Relaxed structures from a DFT study of interstitial Ag at the intrinsic stacking fault on (111) in Ge (Fd-3m)

They can include metastable forms, forms that only their symmetry keeps from distorting, and reference structures, such as a clean host or a free molecule. Many lattices were held, and may come from another functional. Learned potentials proposed many of the starting structures, and made any amorphous part.

A periodic cell with the fault and no guest (Ge), relaxed in r2SCAN:
{"group": "P-3m1", "cell": {"a": 4.016, "c": 26.272}, "sites": [["Ge", "2c", 0, 0, 0.1404], ["Ge", "2c", 0, 0, 0.234], ["Ge", "2d", "1/3", "2/3", 0.2652], ["Ge", "2d", "1/3", "2/3", 0.3587], ["Ge", "2d", "1/3", "2/3", 0.5157], ["Ge", "2d", "1/3", "2/3", 0.61], ["Ge", "2d", "1/3", "2/3", 0.8908], ["Ge", "2d", "1/3", "2/3", 0.9844]]}

A periodic cell with the fault and a point defect at one site (1 Ag and 192 Ge atoms, charge +1), relaxed in r2SCAN:
193
Lattice="12.0491 -6.9566 0 0 13.9131 0 0 0 26.2725" pbc="T T T"
Ge 12.047 -6.955 2.436
Ge 6.023 -3.478 2.435
Ge 10.039 -3.478 2.437
Ge 4.014 0.001 2.435
Ge 8.031 0.001 2.435
Ge 12.047 0 2.434
Ge 2.006 3.479 2.437
Ge 6.023 3.479 2.435
Ge 10.039 3.479 2.435
Ge 4.015 6.957 2.435
Ge 8.031 6.957 2.434
Ge 2.006 10.436 2.435
Ge 8.031 -4.637 3.25
Ge 6.023 -1.158 3.249
Ge 8.032 2.32 3.248
Ge 6.024 5.799 3.249
Ge 10.04 5.798 3.25
Ge -0.001 9.276 3.249
Ge 4.015 9.276 3.248
Ge 2.007 -1.158 3.25
Ge 10.04 -1.158 3.25
Ge -0.001 2.32 3.252
Ge 4.015 2.32 3.25
Ge 2.007 5.799 3.25
Ge 8.03 -4.637 5.707
Ge 12.048 -4.637 5.711
Ge 6.021 -1.158 5.706
Ge 10.038 -1.158 5.708
Ge 4.016 2.32 5.708
Ge 8.031 2.319 5.705
Ge 12.048 2.317 5.706
Ge 2.008 5.799 5.708
Ge 6.025 5.798 5.706
Ge 10.039 5.796 5.708
Ge 4.015 9.276 5.705
Ge 2.007 12.753 5.708
Ge 4.016 -2.32 6.522
Ge 8.029 -2.317 6.52
Ge 2.009 1.159 6.521
Ge 6.025 1.16 6.522
Ge 10.039 1.161 6.522
Ge -0.001 4.641 6.52
Ge 4.018 4.64 6.52
Ge 8.032 4.637 6.522
Ge 2.009 8.118 6.521
Ge 6.022 8.117 6.521
Ge 10.038 8.116 6.52
Ge -0.001 11.592 6.519
Ge 8.025 -2.316 8.975
Ge 12.047 -2.317 8.976
Ge 2.008 1.158 8.976
Ge 6.028 1.161 8.977
Ge 10.035 1.163 8.978
Ge 4.02 4.64 8.975
Ge 8.03 4.632 8.977
Ge 12.047 4.631 8.975
Ge 2.011 8.12 8.977
Ge 6.017 8.117 8.977
Ge 10.037 8.115 8.976
Ge 4.016 11.589 8.978
Ge 6.024 -3.479 9.804
Ge 10.036 -3.476 9.781
Ge 4.021 -0.003 9.786
Ge 8.033 0 9.803
Ge 2.01 3.48 9.782
Ge 6.023 3.477 9.803
Ge 10.039 3.48 9.803
Ge -0.001 6.963 9.786
Ge 4.014 6.956 9.803
Ge 8.026 6.953 9.786
Ge 12.048 6.952 9.782
Ge 2.008 10.436 9.803
Ge 10.02 -3.466 12.256
Ge 4.077 -0.035 12.259
Ge 8.038 -0.001 12.279
Ge 2.028 3.49 12.257
Ge 6.021 3.475 12.279
Ge 10.039 3.483 12.279
Ge 7.973 6.923 12.259
Ge 0 7.026 12.259
Ge 4.011 6.955 12.278
Ge 2.009 10.44 12.279
Ge 6.027 10.431 12.279
Ge 0 13.889 12.257
Ge 8.022 -2.315 13.117
Ge 12.046 -2.247 13.075
Ge 2.069 1.122 13.075
Ge 6.04 1.163 13.117
Ge 10.029 1.171 13.117
Ge 4.022 4.642 13.117
Ge 8.026 4.622 13.117
Ge 12.047 4.627 13.117
Ge 2.019 8.128 13.117
Ge 6.007 8.119 13.117
Ge 9.978 8.08 13.074
Ge 4.02 11.579 13.117
Ag 0.003 2.319 14.355
Ge 8.023 -2.315 15.592
Ge 12.047 -2.246 15.638
Ge 2.07 1.122 15.638
Ge 6.04 1.163 15.592
Ge 10.029 1.172 15.592
Ge 4.023 4.642 15.592
Ge 8.026 4.622 15.592
Ge 12.048 4.628 15.592
Ge 2.019 8.129 15.592
Ge 6.007 8.119 15.592
Ge 9.978 8.08 15.638
Ge 4.021 11.578 15.592
Ge 10.019 -3.465 16.45
Ge 4.078 -0.035 16.448
Ge 8.038 -0.001 16.427
Ge 2.028 3.49 16.449
Ge 6.02 3.475 16.427
Ge 10.038 3.484 16.427
Ge 7.972 6.922 16.447
Ge 0 7.028 16.447
Ge 4.011 6.955 16.427
Ge 2.009 10.441 16.426
Ge 6.028 10.431 16.427
Ge 0 13.889 16.449
Ge 10.037 -3.477 18.906
Ge 4.02 -0.003 18.901
Ge 8.031 0.001 18.883
Ge 12.047 0.006 18.901
Ge 2.008 3.479 18.905
Ge 6.024 3.477 18.883
Ge 10.038 3.477 18.883
Ge 4.015 6.957 18.883
Ge 8.026 6.954 18.901
Ge 12.047 6.954 18.905
Ge 2.008 10.434 18.883
Ge 6.021 10.434 18.883
Ge 12.048 -4.638 19.71
Ge 6.03 -1.163 19.708
Ge 10.037 -1.155 19.708
Ge 4.02 2.319 19.708
Ge 8.031 2.319 19.702
Ge 12.048 2.327 19.707
Ge 2.01 5.802 19.707
Ge 6.017 5.793 19.707
Ge 10.037 5.793 19.707
Ge 4.015 9.275 19.702
Ge 8.026 9.276 19.708
Ge 2.009 12.749 19.707
Ge 12.047 -4.638 22.167
Ge 2.008 -1.16 22.165
Ge 6.025 -1.161 22.165
Ge 10.039 -1.157 22.165
Ge 4.016 2.318 22.165
Ge 8.031 2.319 22.161
Ge 12.047 2.322 22.165
Ge 2.006 5.799 22.165
Ge 6.02 5.796 22.165
Ge 10.037 5.796 22.165
Ge 4.014 9.276 22.16
Ge 8.029 9.275 22.165
Ge 4.017 -2.32 22.979
Ge 8.033 -2.319 22.98
Ge 12.048 -2.317 22.979
Ge 2.008 1.159 22.979
Ge 6.025 1.159 22.979
Ge 10.039 1.162 22.979
Ge 4.013 4.637 22.98
Ge 8.03 4.637 22.979
Ge 12.048 4.64 22.98
Ge 2.007 8.119 22.979
Ge 6.021 8.116 22.979
Ge 10.038 8.116 22.978
Ge 10.038 -5.797 25.436
Ge 4.015 -2.319 25.436
Ge 8.032 -2.319 25.437
Ge 12.047 -2.318 25.436
Ge 2.006 1.16 25.436
Ge 6.023 1.16 25.436
Ge 10.039 1.161 25.436
Ge 4.013 4.638 25.437
Ge 8.03 4.638 25.436
Ge 12.047 4.639 25.437
Ge 2.006 8.118 25.436
Ge 6.021 8.116 25.436
Ge 4.015 0.001 26.25
Ge 12.048 0.001 26.25
Ge 8.031 6.957 26.25
Ge 12.047 -6.955 26.251
Ge 6.023 -3.478 26.25
Ge 10.04 -3.478 26.252
Ge 8.032 0.001 26.251
Ge 2.006 3.479 26.251
Ge 6.023 3.479 26.251
Ge 10.039 3.48 26.25
Ge 4.014 6.957 26.251
Ge 2.007 10.436 26.251

A periodic cell with the fault and a point defect at one site (1 Ag and 192 Ge atoms, charge +1), relaxed in r2SCAN:
193
Lattice="12.0491 -6.9566 0 0 13.9131 0 0 0 26.2725" pbc="T T T"
Ag 2.007 -1.156 0.817
Ge 6.031 -3.478 2.448
Ge 10.035 -3.469 2.45
Ge 8.039 0.008 2.45
Ge 12.047 -0.002 2.45
Ge 2.008 3.491 2.448
Ge 6.03 3.488 2.45
Ge 10.033 3.479 2.448
Ge 4.016 6.954 2.45
Ge 8.025 6.964 2.45
Ge 12.008 -6.928 2.478
Ge 4.056 0.027 2.478
Ge 2.008 10.393 2.479
Ge 8.036 -4.635 3.274
Ge 6.046 -1.167 3.278
Ge 10.041 -1.154 3.273
Ge 0 2.349 3.279
Ge 4.017 2.348 3.278
Ge 8.029 2.322 3.274
Ge 12.028 2.312 3.279
Ge 2.008 5.806 3.274
Ge 6.024 5.802 3.273
Ge 10.019 5.79 3.279
Ge 4.038 9.268 3.279
Ge 2.008 -1.154 3.414
Ge 8.031 -4.632 5.733
Ge 12.043 -4.627 5.737
Ge 6.032 -1.153 5.737
Ge 10.04 -1.154 5.733
Ge 4.021 2.33 5.737
Ge 8.032 2.324 5.733
Ge 12.045 2.316 5.737
Ge 2.007 5.802 5.733
Ge 6.023 5.802 5.733
Ge 10.032 5.803 5.737
Ge 4.018 9.272 5.737
Ge 2.008 -1.155 5.855
Ge 10.039 -5.791 6.552
Ge 4.041 -2.328 6.57
Ge 8.037 -2.316 6.554
Ge 2.008 1.193 6.569
Ge 6.026 1.166 6.552
Ge 10.036 1.162 6.554
Ge -0.001 4.647 6.554
Ge 4.016 4.648 6.554
Ge 8.028 4.641 6.554
Ge 12.025 4.629 6.57
Ge 2.008 8.119 6.552
Ge 6.028 8.119 6.554
Ge 10.038 -5.792 9.008
Ge 4.021 -2.318 9.023
Ge 8.033 -2.315 9.009
Ge 12.047 -2.312 9.009
Ge 2.007 1.172 9.022
Ge 6.024 1.165 9.008
Ge 10.037 1.163 9.009
Ge 4.015 4.645 9.009
Ge 8.029 4.642 9.009
Ge 12.041 4.638 9.023
Ge 2.006 8.119 9.008
Ge 6.024 8.119 9.01
Ge 12.046 -6.95 9.829
Ge 6.03 -3.477 9.834
Ge 10.041 -3.473 9.828
Ge 4.018 0.006 9.828
Ge 8.031 0.004 9.828
Ge 12.047 0.006 9.828
Ge 2.007 3.491 9.834
Ge 6.022 3.484 9.828
Ge 10.033 3.48 9.834
Ge 4.016 6.963 9.828
Ge 8.033 6.96 9.828
Ge 2.007 10.437 9.829
Ge 6.027 -3.474 12.306
Ge 10.041 -3.473 12.302
Ge -0.001 0.006 12.302
Ge 4.017 0.006 12.302
Ge 8.032 0.005 12.302
Ge 2.008 3.487 12.306
Ge 6.024 3.484 12.302
Ge 10.038 3.482 12.306
Ge -0.001 6.963 12.302
Ge 4.016 6.963 12.302
Ge 8.033 6.962 12.302
Ge 2.008 10.439 12.303
Ge 10.039 -5.792 13.125
Ge 4.015 -2.314 13.123
Ge 8.033 -2.313 13.125
Ge 12.047 -2.313 13.124
Ge 2.007 1.165 13.122
Ge 6.024 1.165 13.124
Ge 10.039 1.163 13.125
Ge 4.016 4.644 13.125
Ge 8.03 4.643 13.125
Ge 12.047 4.643 13.123
Ge 2.007 8.12 13.125
Ge 6.024 8.12 13.125
Ge 10.039 -5.79 15.598
Ge 4.015 -2.312 15.596
Ge 8.032 -2.312 15.598
Ge 12.048 -2.313 15.598
Ge 2.008 1.165 15.596
Ge 6.025 1.166 15.598
Ge 10.041 1.165 15.598
Ge 4.016 4.644 15.598
Ge 8.032 4.645 15.598
Ge 2.008 8.122 15.599
Ge 6.023 8.122 15.598
Ge 0 11.601 15.597
Ge 6.024 -3.471 16.412
Ge 10.041 -3.471 16.416
Ge 0 0.007 16.415
Ge 4.017 0.007 16.415
Ge 8.034 0.007 16.416
Ge 2.008 3.484 16.412
Ge 6.025 3.486 16.416
Ge 10.042 3.485 16.413
Ge 0 6.963 16.416
Ge 4.017 6.963 16.416
Ge 8.032 6.963 16.416
Ge 2.008 10.442 16.415
Ge 12.046 -6.951 18.87
Ge 6.021 -3.472 18.866
Ge 10.038 -3.472 18.87
Ge 4.016 0.006 18.87
Ge 8.034 0.006 18.87
Ge 12.048 0.003 18.87
Ge 2.007 3.481 18.866
Ge 6.025 3.485 18.87
Ge 10.042 3.485 18.867
Ge 4.015 6.96 18.871
Ge 8.029 6.963 18.871
Ge 2.007 10.439 18.87
Ge 8.028 -4.63 19.68
Ge 12.046 -4.631 19.682
Ge 2.007 -1.153 19.681
Ge 6.026 -1.153 19.682
Ge 10.04 -1.154 19.688
Ge 4.017 2.326 19.682
Ge 8.036 2.327 19.68
Ge 2.007 5.798 19.68
Ge 6.024 5.803 19.688
Ge 10.038 5.804 19.682
Ge -0.001 9.279 19.682
Ge 4.015 9.279 19.682
Ge 8.022 -4.627 22.136
Ge 12.046 -4.627 22.14
Ge 2.007 -1.154 22.139
Ge 6.03 -1.156 22.14
Ge 10.04 -1.154 22.146
Ge 4.017 2.329 22.14
Ge 8.042 2.33 22.136
Ge 12.044 2.32 22.14
Ge 2.007 5.791 22.136
Ge 6.023 5.802 22.147
Ge 10.034 5.801 22.14
Ge 4.02 9.276 22.14
Ge 10.032 -5.787 22.938
Ge 4.017 -2.314 22.944
Ge 2.008 1.166 22.944
Ge 6.033 1.17 22.938
Ge 12.048 4.643 22.944
Ge 2.008 8.112 22.938
Ge 8.034 -2.313 22.966
Ge 12.047 -2.313 22.966
Ge 10.041 1.163 22.966
Ge 4.017 4.644 22.966
Ge 8.031 4.644 22.966
Ge 6.024 8.12 22.966
Ge 9.945 -5.738 25.39
Ge 4.054 -2.336 25.399
Ge 8.03 -2.307 25.425
Ge 12.045 -2.32 25.425
Ge 2.008 1.208 25.399
Ge 6.119 1.219 25.39
Ge 10.047 1.164 25.425
Ge 4.02 4.637 25.425
Ge 8.035 4.649 25.425
Ge 12.012 4.621 25.399
Ge 2.007 8.01 25.39
Ge 6.016 8.12 25.425
Ge 11.936 -6.885 26.209
Ge 4.129 0.07 26.209
Ge 2.009 10.309 26.209
Ge 6.044 -3.483 26.265
Ge 10.034 -3.45 26.263
Ge 8.057 0 26.263
Ge 12.031 -0.013 26.263
Ge 2.008 3.505 26.264
Ge 6.032 3.507 26.263
Ge 10.023 3.474 26.264
Ge 4.033 6.944 26.263
Ge 8.008 6.956 26.263

A periodic cell with the fault and a point defect at one site (1 Ag and 192 Ge atoms, charge +1), relaxed in r2SCAN:
193
Lattice="12.0491 -6.9566 0 0 13.9131 0 0 0 26.2725" pbc="T T T"
Ge 10.047 -3.363 0.025
Ge 0.042 0.025 0.016
Ge 5.935 3.427 0.024
Ge 10.047 3.437 0.015
Ge 8 6.983 0.015
Ge 2.111 10.383 0.025
Ge 6.029 -3.475 2.448
Ge 4.022 0.001 2.448
Ge 8.036 0.001 2.448
Ge 2.013 3.482 2.448
Ge 0.006 6.958 2.448
Ge 4.019 6.958 2.448
Ge 10.046 -3.466 2.477
Ge 0.006 0.002 2.471
Ge 6.021 3.476 2.476
Ge 10.045 3.479 2.47
Ge 8.036 6.959 2.471
Ge 2.021 10.432 2.477
Ge 8.034 -4.631 3.274
Ge 2.019 -1.157 3.274
Ge 6.03 -1.157 3.268
Ge 10.046 -1.145 3.279
Ge 0.009 2.326 3.275
Ge 4.011 2.315 3.278
Ge 8.036 2.316 3.274
Ge 2.013 5.799 3.268
Ge 6.024 5.801 3.274
Ge 10.046 5.799 3.275
Ge 0.007 9.272 3.274
Ge 4.032 9.272 3.278
Ge 8.037 -4.634 5.732
Ge 2.015 -1.158 5.732
Ge 6.029 -1.158 5.726
Ge 10.046 -1.152 5.735
Ge 0.005 2.323 5.732
Ge 4.017 2.318 5.734
Ge 8.036 2.319 5.732
Ge 2.013 5.799 5.726
Ge 6.027 5.798 5.732
Ge 10.045 5.799 5.733
Ge 0.006 9.276 5.732
Ge 4.025 9.275 5.734
Ge 10.046 -5.793 6.544
Ge 4.024 -2.318 6.544
Ge 8.038 -2.314 6.544
Ge 2.011 1.16 6.548
Ge 6.028 1.16 6.544
Ge 10.046 1.165 6.548
Ge 0.006 4.642 6.544
Ge 4.019 4.639 6.544
Ge 8.037 4.639 6.544
Ge 2.015 8.117 6.544
Ge 6.032 8.117 6.548
Ge 0.006 11.596 6.544
Ge 10.044 -5.796 8.999
Ge 4.02 -2.318 8.998
Ge 8.036 -2.317 8.999
Ge 2.011 1.16 9.002
Ge 6.027 1.16 8.999
Ge 10.045 1.162 9.002
Ge 0.004 4.64 8.999
Ge 4.019 4.639 8.998
Ge 8.036 4.639 8.999
Ge 2.012 8.117 8.998
Ge 6.029 8.117 9.002
Ge 0.004 11.595 8.999
Ge 6.029 -3.476 9.817
Ge 10.045 -3.476 9.816
Ge 0.004 0.001 9.818
Ge 4.021 0.001 9.817
Ge 8.036 0.002 9.817
Ge 2.012 3.481 9.817
Ge 6.028 3.48 9.816
Ge 10.045 3.481 9.818
Ge 0.005 6.958 9.817
Ge 4.02 6.958 9.817
Ge 8.038 6.958 9.818
Ge 2.013 10.436 9.816
Ge 6.029 -3.474 12.29
Ge 10.046 -3.475 12.29
Ge 0.005 0.003 12.291
Ge 4.023 0.002 12.29
Ge 8.037 0.002 12.29
Ge 2.014 3.482 12.29
Ge 6.029 3.48 12.289
Ge 10.046 3.481 12.292
Ge 0.006 6.958 12.29
Ge 4.02 6.959 12.29
Ge 8.038 6.959 12.291
Ge 2.014 10.437 12.29
Ge 10.045 -5.794 13.112
Ge 4.02 -2.317 13.112
Ge 8.037 -2.317 13.112
Ge 2.014 1.163 13.108
Ge 6.029 1.161 13.112
Ge 10.045 1.159 13.108
Ge 0.004 4.639 13.112
Ge 4.021 4.64 13.112
Ge 8.036 4.639 13.112
Ge 2.012 8.118 13.112
Ge 6.026 8.119 13.108
Ge 0.005 11.596 13.112
Ge 10.046 -5.792 15.585
Ge 4.021 -2.315 15.586
Ge 8.037 -2.317 15.586
Ge 2.02 1.166 15.58
Ge 6.031 1.162 15.586
Ge 10.046 1.155 15.58
Ge 0.006 4.64 15.586
Ge 4.022 4.642 15.586
Ge 8.036 4.64 15.585
Ge 2.012 8.119 15.586
Ge 6.023 8.123 15.58
Ge 0.007 11.596 15.585
Ge 6.029 -3.474 16.404
Ge 10.047 -3.474 16.406
Ge 0.012 0.007 16.392
Ge 4.024 0.004 16.405
Ge 8.038 0.002 16.405
Ge 2.015 3.483 16.405
Ge 6.029 3.481 16.406
Ge 10.047 3.474 16.392
Ge 0.006 6.958 16.404
Ge 4.02 6.961 16.404
Ge 8.032 6.964 16.392
Ge 2.015 10.438 16.406
Ge 0.029 0.017 18.845
Ge 10.045 3.454 18.845
Ge 8.013 6.973 18.845
Ge 6.025 -3.473 18.86
Ge 10.045 -3.473 18.862
Ge 4.025 0.005 18.86
Ge 8.036 -0.002 18.86
Ge 2.016 3.483 18.86
Ge 6.026 3.48 18.862
Ge 0.004 6.955 18.86
Ge 4.016 6.961 18.86
Ge 2.014 10.436 18.862
Ge 10.046 5.801 19.562
Ge 8.035 -4.627 19.677
Ge 2.021 -1.158 19.677
Ge 6.029 -1.156 19.681
Ge 10.045 -1.156 19.681
Ge 0.007 2.33 19.678
Ge 4.021 2.322 19.681
Ge 8.032 2.316 19.677
Ge 2.013 5.8 19.681
Ge 6.021 5.799 19.677
Ge 0.01 9.272 19.677
Ge 4.022 9.278 19.681
Ge 10.045 5.799 22.003
Ge 8.016 -4.622 22.136
Ge 6.029 -1.157 22.141
Ge 10.045 -1.161 22.14
Ge 2.035 -1.145 22.136
Ge 0.026 2.335 22.136
Ge 4.024 2.323 22.14
Ge 8.036 2.297 22.135
Ge 2.012 5.8 22.141
Ge 6.007 5.812 22.135
Ge 0.004 9.253 22.135
Ge 4.017 9.28 22.14
Ge 10.046 -5.747 22.937
Ge 7.998 4.618 22.936
Ge 0.045 11.573 22.936
Ge 4.028 -2.319 22.965
Ge 8.036 -2.309 22.965
Ge 2.02 1.166 22.966
Ge 6.024 1.158 22.965
Ge 10.045 1.154 22.965
Ge 0.006 4.648 22.965
Ge 4.014 4.638 22.964
Ge 2.019 8.114 22.964
Ge 6.022 8.123 22.966
Ag 10.049 5.802 24.604
Ge 4.046 -2.31 25.424
Ge 8.021 -2.298 25.424
Ge 6.021 1.139 25.424
Ge 10.045 1.14 25.422
Ge 2.031 1.172 25.422
Ge 3.997 4.646 25.423
Ge 0.023 4.66 25.424
Ge 2.02 8.095 25.423
Ge 6.01 8.129 25.422
Ge 10.043 -5.661 25.479
Ge 7.925 4.576 25.477
Ge 0.119 11.529 25.478
Ge 6.037 -3.475 26.262
Ge 4.018 -0.003 26.262
Ge 8.033 0.009 26.262
Ge 2.006 3.482 26.262
Ge 0.009 6.967 26.262
Ge 4.024 6.952 26.262

A periodic cell with the fault and a point defect at one site (1 Ag and 192 Ge atoms, charge +1), relaxed in r2SCAN:
193
Lattice="12.0491 -6.9566 0 0 13.9131 0 0 0 26.2725" pbc="T T T"
Ge 10.04 -3.48 2.438
Ge 0 -0.001 2.438
Ge 4.015 -0.001 2.44
Ge 8.031 -0.001 2.437
Ge 2.008 3.477 2.44
Ge 6.023 3.477 2.439
Ge 10.04 3.477 2.438
Ge -0.001 6.955 2.438
Ge 4.015 6.954 2.437
Ge 8.032 6.955 2.438
Ge 2.008 10.434 2.438
Ge 6.023 10.433 2.438
Ge 6.024 -1.161 3.253
Ge 10.039 -1.16 3.252
Ge -0.001 2.318 3.254
Ge 4.016 2.318 3.257
Ge 8.033 2.318 3.253
Ge 2.007 5.796 3.253
Ge 6.024 5.796 3.253
Ge 10.041 5.796 3.252
Ge 0 9.274 3.25
Ge 4.016 9.273 3.252
Ge 8.032 9.274 3.251
Ge 2.008 12.752 3.254
Ge 12.045 -4.637 5.711
Ge 6.023 -1.162 5.711
Ge 10.037 -1.159 5.709
Ge 4.014 2.319 5.716
Ge 8.032 2.319 5.711
Ge 12.047 2.319 5.707
Ge 2.005 5.798 5.711
Ge 6.024 5.798 5.711
Ge 10.04 5.798 5.71
Ge 4.014 9.273 5.709
Ge 8.031 9.275 5.707
Ge 2.006 12.752 5.711
Ge 8.032 -2.321 6.524
Ge 12.045 -2.317 6.523
Ge 2.004 1.158 6.524
Ge 6.025 1.158 6.524
Ge 10.041 1.16 6.524
Ge 4.015 4.641 6.525
Ge 8.033 4.639 6.523
Ge 12.047 4.636 6.525
Ge 2.005 8.118 6.524
Ge 6.024 8.117 6.524
Ge 10.037 8.117 6.525
Ge 4.015 11.591 6.523
Ge 8.031 -2.324 8.98
Ge 12.041 -2.315 8.978
Ge 2.002 1.158 8.98
Ge 6.024 1.158 8.979
Ge 10.043 1.161 8.98
Ge 4.013 4.641 8.981
Ge 8.035 4.641 8.979
Ge 12.044 4.633 8.98
Ge 2.001 8.121 8.98
Ge 6.025 8.12 8.98
Ge 10.031 8.118 8.98
Ge 4.013 11.588 8.978
Ge 6.023 -3.476 9.807
Ge 10.04 -3.479 9.807
Ge 4.014 -0.003 9.784
Ge 8.037 -0.003 9.79
Ge 2.002 3.481 9.785
Ge 6.025 3.48 9.785
Ge 10.037 3.478 9.807
Ge -0.001 6.958 9.807
Ge 4.014 6.965 9.79
Ge 8.028 6.957 9.807
Ge 12.04 6.954 9.79
Ge 2.005 10.438 9.807
Ge 6.025 -3.471 12.283
Ge 10.043 -3.48 12.283
Ge 4.016 -0.022 12.259
Ge 8.093 -0.033 12.262
Ge 1.986 3.493 12.259
Ge 6.045 3.492 12.26
Ge 10.037 3.476 12.283
Ge 11.988 6.924 12.263
Ge 0.005 6.958 12.283
Ge 4.016 7.028 12.262
Ge 8.026 6.958 12.283
Ge 2.005 10.442 12.283
Ge 8.036 -2.333 13.12
Ge 12.039 -2.313 13.12
Ge 1.945 1.126 13.077
Ge 6.086 1.124 13.077
Ge 10.056 1.164 13.12
Ge 8.04 4.645 13.12
Ge 12.042 4.624 13.12
Ge 4.014 4.712 13.077
Ge 1.996 8.13 13.12
Ge 6.033 8.131 13.12
Ge 10.022 8.121 13.12
Ge 4.014 11.586 13.12
Ag 4.018 2.321 14.357
Ge 8.038 -2.333 15.596
Ge 12.04 -2.313 15.595
Ge 1.946 1.126 15.641
Ge 6.089 1.124 15.642
Ge 10.057 1.165 15.595
Ge 8.04 4.644 15.595
Ge 12.043 4.623 15.595
Ge 4.016 4.714 15.641
Ge 1.997 8.13 15.596
Ge 6.036 8.13 15.595
Ge 10.024 8.121 15.596
Ge 4.015 11.586 15.596
Ge 6.027 -3.471 16.43
Ge 10.045 -3.48 16.43
Ge 10.037 3.477 16.43
Ge 11.989 6.924 16.45
Ge 0.006 6.957 16.43
Ge 8.028 6.958 16.43
Ge 2.006 10.442 16.43
Ge 4.018 -0.022 16.453
Ge 8.096 -0.034 16.451
Ge 1.988 3.494 16.453
Ge 6.045 3.492 16.453
Ge 4.018 7.03 16.451
Ge 6.025 -3.479 18.886
Ge 10.04 -3.479 18.887
Ge 4.016 -0.003 18.909
Ge 8.038 -0.003 18.905
Ge 2.005 3.479 18.909
Ge 6.027 3.479 18.908
Ge 10.042 3.478 18.887
Ge 0 6.958 18.887
Ge 4.016 6.962 18.905
Ge 8.033 6.958 18.887
Ge 12.044 6.953 18.904
Ge 2.007 10.434 18.887
Ge 8.033 -4.637 19.706
Ge 12.044 -4.637 19.711
Ge 6.027 -1.164 19.712
Ge 10.048 -1.163 19.712
Ge 4.017 2.319 19.712
Ge 8.039 2.319 19.712
Ge 2.006 5.801 19.711
Ge 6.028 5.802 19.711
Ge 10.034 5.794 19.712
Ge 0.001 9.275 19.705
Ge 4.017 9.283 19.712
Ge 2.006 12.749 19.711
Ge 8.033 -4.639 22.164
Ge 12.047 -4.641 22.169
Ge 6.027 -1.162 22.169
Ge 10.044 -1.162 22.169
Ge 4.017 2.317 22.169
Ge 8.035 2.316 22.169
Ge 2.009 5.798 22.169
Ge 6.025 5.798 22.169
Ge 10.039 5.794 22.169
Ge 0.001 9.274 22.164
Ge 4.017 9.277 22.17
Ge 2.006 12.751 22.168
Ge 4.017 -2.318 22.984
Ge 8.035 -2.321 22.983
Ge 2.008 1.157 22.981
Ge 6.026 1.157 22.982
Ge 10.044 1.157 22.983
Ge 0.003 4.635 22.983
Ge 4.017 4.637 22.982
Ge 8.032 4.635 22.984
Ge 2.009 8.117 22.983
Ge 6.026 8.116 22.983
Ge 10.039 8.114 22.983
Ge -0.001 11.591 22.983
Ge 4.016 -2.32 25.44
Ge 8.033 -2.321 25.44
Ge 2.008 1.157 25.439
Ge 6.024 1.157 25.439
Ge 10.041 1.157 25.44
Ge 0.001 4.635 25.44
Ge 4.016 4.636 25.439
Ge 8.032 4.635 25.44
Ge 2.008 8.115 25.44
Ge 6.025 8.114 25.44
Ge 10.04 8.113 25.44
Ge 0 11.592 25.44
Ge 10.042 -3.48 26.254
Ge 4.016 -0.001 26.255
Ge 8.033 -0.002 26.253
Ge 2.009 3.476 26.255
Ge 6.024 3.476 26.254
Ge 10.041 3.476 26.253
Ge 0.001 6.954 26.253
Ge 4.017 6.955 26.253
Ge 8.033 6.954 26.254
Ge 2.009 10.433 26.254
Ge 6.025 10.433 26.254
Ge 0.001 13.911 26.254
